Relaxed structures: Fm-3m Pt(100) on Pnma PtGe(011)

10 cells of Pt(100) on 2 of PtGe(011), with [011] along [100]; the film is strained by +3.4% and +2.5% in the plane and −5.1% along its normal. The learned potential PET-MAD placed the film on the substrate, for up to three pairs of terminations. DFT then relaxed up to 6 Å on each side of the interface, with the rest of the substrate held and the rest of the film rigid, and the same atoms of each slab alone.

The interface (Ge32Pt92), relaxed in r2SCAN+rVV10:
124
Lattice="5.7568 0 0 0 14.2678 0 0 0 35.84" pbc="T T F"
Ge 4.763 3.074 6.675
Ge 3.878 6.644 6.674
Ge 4.763 10.208 6.675
Ge 3.878 13.778 6.674
Pt 2.877 1.638 7.605
Pt 5.756 5.206 7.61
Pt 2.877 8.772 7.605
Pt 5.756 12.34 7.61
Pt 5.699 0.985 7.825
Pt 2.938 4.552 7.824
Pt 5.699 8.119 7.825
Pt 2.938 11.686 7.824
Ge 1.068 3.094 8.618
Ge 1.812 6.663 8.62
Ge 1.068 10.228 8.618
Ge 1.812 13.797 8.62
Ge 4.002 1.337 9.771
Ge 4.634 4.902 9.774
Ge 4.002 8.47 9.771
Ge 4.634 12.036 9.774
Pt 2.84 3.409 10.672
Pt 0.037 6.978 10.673
Pt 2.84 10.543 10.672
Pt 0.037 14.112 10.673
Pt 5.752 2.833 10.961
Pt 2.883 6.4 10.96
Pt 5.752 9.967 10.961
Pt 2.883 13.534 10.96
Ge 1.809 1.363 11.878
Ge 1.07 4.93 11.878
Ge 1.809 8.497 11.878
Ge 1.07 12.064 11.878
Ge 3.948 3.243 12.906
Ge 4.687 6.81 12.906
Ge 3.948 10.377 12.906
Ge 4.687 13.944 12.906
Pt 0 1.766 13.808
Pt 2.886 5.338 13.799
Pt 5.741 8.911 13.795
Pt 2.884 12.493 13.809
Pt 5.753 4.719 14.11
Pt 2.881 8.287 14.107
Pt 5.727 11.878 14.108
Pt 2.897 1.177 14.154
Ge 1.767 10.409 14.933
Ge 1.064 6.838 14.994
Ge 1.135 13.959 15.022
Ge 1.794 3.273 15.065
Ge 3.933 5.129 16.115
Ge 4.686 8.683 16.127
Ge 4.699 1.567 16.154
Ge 3.885 12.302 16.175
Pt 5.717 10.793 16.843
Pt 2.791 7.249 16.892
Pt 0.052 3.681 16.977
Pt 2.953 0.119 17.11
Pt 5.651 6.628 17.141
Pt 2.845 10.185 17.058
Pt 0.067 13.733 17.16
Pt 2.956 3.122 17.25
Ge 1.117 1.586 18.03
Ge 1.714 5.298 18.138
Ge 1.274 8.732 18.393
Ge 1.499 11.971 18.408
Pt 2.901 7.334 19.729
Pt 5.643 10.346 19.673
Pt 2.986 13.259 19.742
Pt 2.949 1.733 19.765
Pt 5.705 4.529 19.756
Pt 5.636 7.36 19.831
Pt 2.878 10.282 19.811
Pt 3.007 4.492 19.905
Pt 5.68 13.225 19.875
Pt 5.646 1.731 20.002
Pt 1.415 5.985 21.741
Pt 1.391 8.846 21.722
Pt 4.28 8.863 21.721
Pt 1.417 11.721 21.738
Pt 4.285 11.697 21.741
Pt 1.447 0.299 21.773
Pt 4.253 0.274 21.822
Pt 1.435 3.15 21.771
Pt 4.302 3.158 21.833
Pt 4.299 6.013 21.779
Pt 5.739 4.587 23.647
Pt 2.843 7.438 23.623
Pt 5.735 7.438 23.627
Pt 2.84 10.268 23.616
Pt 5.727 10.28 23.616
Pt 2.837 13.114 23.648
Pt 5.732 13.118 23.635
Pt 2.848 1.723 23.662
Pt 5.749 1.712 23.652
Pt 2.838 4.59 23.651
Pt 1.411 0.293 25.48
Pt 4.289 0.293 25.48
Pt 1.411 3.146 25.48
Pt 4.289 3.146 25.48
Pt 1.411 6 25.48
Pt 4.289 6 25.48
Pt 1.411 8.854 25.48
Pt 4.289 8.854 25.48
Pt 1.411 11.707 25.48
Pt 4.289 11.707 25.48
Pt 2.852 1.719 27.343
Pt 5.731 1.719 27.343
Pt 2.852 4.573 27.343
Pt 5.731 4.573 27.343
Pt 2.852 7.426 27.343
Pt 5.731 7.426 27.343
Pt 2.852 10.28 27.343
Pt 5.731 10.28 27.343
Pt 2.852 13.134 27.343
Pt 5.731 13.134 27.343
Pt 1.415 0.294 29.16
Pt 4.293 0.294 29.16
Pt 1.415 3.148 29.16
Pt 4.293 3.148 29.16
Pt 1.415 6.002 29.16
Pt 4.293 6.002 29.16
Pt 1.415 8.855 29.16
Pt 4.293 8.855 29.16
Pt 1.415 11.709 29.16
Pt 4.293 11.709 29.16

The strained slab of Fm-3m Pt(100) alone (Pt60), relaxed in r2SCAN+rVV10:
60
Lattice="5.7568 0 0 0 14.2678 0 0 0 22.4" pbc="T T F"
Pt 2.85 1.73 6.609
Pt 5.729 1.73 6.609
Pt 2.849 4.582 6.609
Pt 5.73 4.582 6.609
Pt 2.849 7.436 6.609
Pt 5.731 7.436 6.609
Pt 2.85 10.29 6.609
Pt 5.729 10.29 6.609
Pt 2.851 13.144 6.609
Pt 5.729 13.144 6.609
Pt 1.411 0.302 8.43
Pt 4.289 0.303 8.43
Pt 1.411 3.155 8.431
Pt 4.289 3.156 8.43
Pt 1.411 6.009 8.431
Pt 4.289 6.009 8.429
Pt 1.411 8.863 8.431
Pt 4.289 8.863 8.429
Pt 1.411 11.717 8.43
Pt 4.289 11.717 8.43
Pt 2.849 1.729 10.279
Pt 5.727 1.729 10.279
Pt 2.849 4.583 10.279
Pt 5.727 4.583 10.279
Pt 2.849 7.436 10.279
Pt 5.727 7.436 10.279
Pt 2.849 10.29 10.279
Pt 5.727 10.29 10.279
Pt 2.849 13.143 10.279
Pt 5.727 13.143 10.279
Pt 1.409 0.302 12.132
Pt 4.288 0.302 12.132
Pt 1.409 3.155 12.132
Pt 4.288 3.155 12.132
Pt 1.409 6.009 12.132
Pt 4.288 6.009 12.132
Pt 1.409 8.863 12.132
Pt 4.288 8.863 12.132
Pt 1.409 11.716 12.132
Pt 4.288 11.716 12.132
Pt 2.851 1.728 13.995
Pt 5.73 1.728 13.995
Pt 2.851 4.582 13.995
Pt 5.73 4.582 13.995
Pt 2.851 7.436 13.995
Pt 5.73 7.436 13.995
Pt 2.851 10.289 13.995
Pt 5.73 10.289 13.995
Pt 2.851 13.143 13.995
Pt 5.73 13.143 13.995
Pt 1.413 0.303 15.812
Pt 4.292 0.303 15.812
Pt 1.413 3.157 15.812
Pt 4.292 3.157 15.812
Pt 1.413 6.011 15.812
Pt 4.292 6.011 15.812
Pt 1.413 8.864 15.812
Pt 4.292 8.864 15.812
Pt 1.413 11.718 15.812
Pt 4.292 11.718 15.812
